Relaxed surfaces of Si2TeS (Pm)

Miller indices refer to the conventional cell with roughly a = 4.4 Å, b = 3.8 Å, c = 6.1 Å, beta = 112.0°. A slab's termination, or an adsorbate's site, needn't be the most stable one. Unless it was free, the lattice is the bulk crystal's, which may come from another functional.

A (001) slab (3 S, 6 Si and 3 Te atoms), relaxed in r2SCAN+rVV10 with the first 4 atoms held:
12
Lattice="3.7642 0 0 0 4.4125 0 0 0 28.0167" pbc="T T F"
Te 0 3.023 12.684
Si 1.882 0.475 12.762
S 1.882 0.808 15.006
Si 0 2.249 15.332
Te 0 0.586 7.039
Si 1.882 2.438 7.232
S 1.882 2.806 9.457
Si 0 4.268 9.671
Te 0 0.817 18.277
Si 1.882 2.682 18.4
S 1.882 3.062 20.637
Si 0 0.114 20.877

A (110) slab (12 S, 24 Si and 12 Te atoms), relaxed in r2SCAN+rVV10 with the first 24 atoms held:
48
Lattice="5.7999 0 0 2.6031 11.4385 0 0 0 30.9468" pbc="T T F"
Si 4.94 2.569 12.692
Si 3.341 8.288 12.692
Te 2.3 2.44 12.889
Te 6.501 8.159 12.889
Si 1.711 5.131 13.032
Si 5.912 10.851 13.032
S 5.193 4.696 13.437
S 3.595 10.415 13.437
Si 2.497 1.886 15.473
Si 6.698 7.605 15.473
Te 5.657 1.757 15.67
Te 4.058 7.476 15.67
Si 5.068 4.449 15.814
Si 3.469 10.168 15.814
S 2.75 4.013 16.218
S 6.952 9.733 16.218
Si 5.854 1.203 18.255
Si 4.255 6.922 18.255
Te 3.214 1.074 18.451
Te 1.615 6.794 18.451
Si 2.625 3.766 18.595
Si 6.826 9.485 18.595
S 6.107 3.331 18.999
S 4.509 9.05 18.999
Te 1.469 3.989 7.049
Te 5.804 9.752 7.175
Si 2.668 10.015 7.517
S 5.763 0.677 8.24
S 4.266 6.339 8.22
Si 2.183 1.765 8.338
Si 6.283 7.197 8.357
Si 1.166 3.601 9.457
Si 5.552 9.13 9.671
Te 4.55 3.328 10.144
Te 2.992 9.029 10.056
Si 4.016 5.971 10.384
Si 5.6 0.265 10.484
S 1.7 5.395 10.635
S 5.923 11.09 10.679
Si 3.629 0.795 21.066
Si 1.885 6.554 21.153
Si 4.343 8.827 21.241
Te 0.433 0.615 21.262
Si 5.843 3.311 21.375
S 3.632 2.869 21.623
S 2.223 8.706 21.629
Te 5.146 6.465 21.776
Si 4.994 10.778 22.5

A (10-1) slab (8 S, 16 Si and 8 Te atoms), relaxed in r2SCAN+rVV10 with the first 14 atoms held:
32
Lattice="6.0161 0 0 0 7.5283 0 0 0 30.5551" pbc="T T F"
S 3.423 1.882 12.341
S 3.423 5.646 12.341
Si 5.623 1.882 12.895
Si 5.623 5.646 12.895
Si 2.568 0 13.546
Si 2.568 3.764 13.546
Te 4.716 0 15.278
Te 4.716 3.764 15.278
S 1.728 1.882 16.414
S 1.728 5.646 16.414
Si 3.927 1.882 16.969
Si 3.927 5.646 16.969
Si 0.873 0 17.619
Si 0.873 3.764 17.619
Te 1.912 0 7.288
S 4.897 1.937 8.215
S 4.897 5.591 8.215
Si 0.981 1.789 8.998
Si 0.981 5.739 8.998
Si 3.879 0 9.216
Si 4.072 3.764 9.569
Te 0.522 0 11.057
Te 0.313 3.764 11.173
Te 3.118 0 19.068
Te 2.914 3.764 19.642
S 5.814 1.953 20.311
S 5.814 5.576 20.311
Si 1.713 1.98 21.221
Si 1.713 5.548 21.221
Si 5.09 3.764 21.443
Si 3.083 0 21.644
Te 1.392 3.764 23.126

A (10-2) slab (6 S, 12 Si and 6 Te atoms), relaxed in r2SCAN+rVV10 with the first 8 atoms held:
24
Lattice="3.7642 0 0 0 8.7213 0 0 0 29.8285" pbc="T T F"
S 1.882 3.228 12.75
Te 0 6.401 13.141
Si 0 1.91 13.416
Si 1.882 4.914 14.268
S 1.882 8.548 15.56
Te 0 3 15.951
Si 0 7.229 16.226
Si 1.882 1.512 17.078
S 1.882 1.377 7.288
Te 0 4.591 7.361
Si 0 0.046 7.926
Si 1.882 3.229 8.601
S 1.882 6.669 9.679
Si 0 5.18 10.037
Te 0 0.991 10.438
Si 1.882 8.099 11.416
S 1.882 5.232 18.49
Te 0 8.362 18.853
Si 0 3.941 19.191
Si 1.882 6.864 20.02
S 1.882 2.1 20.623
Si 0 0.8 21.283
Te 0 5.02 21.747
Si 1.882 3.317 22.56
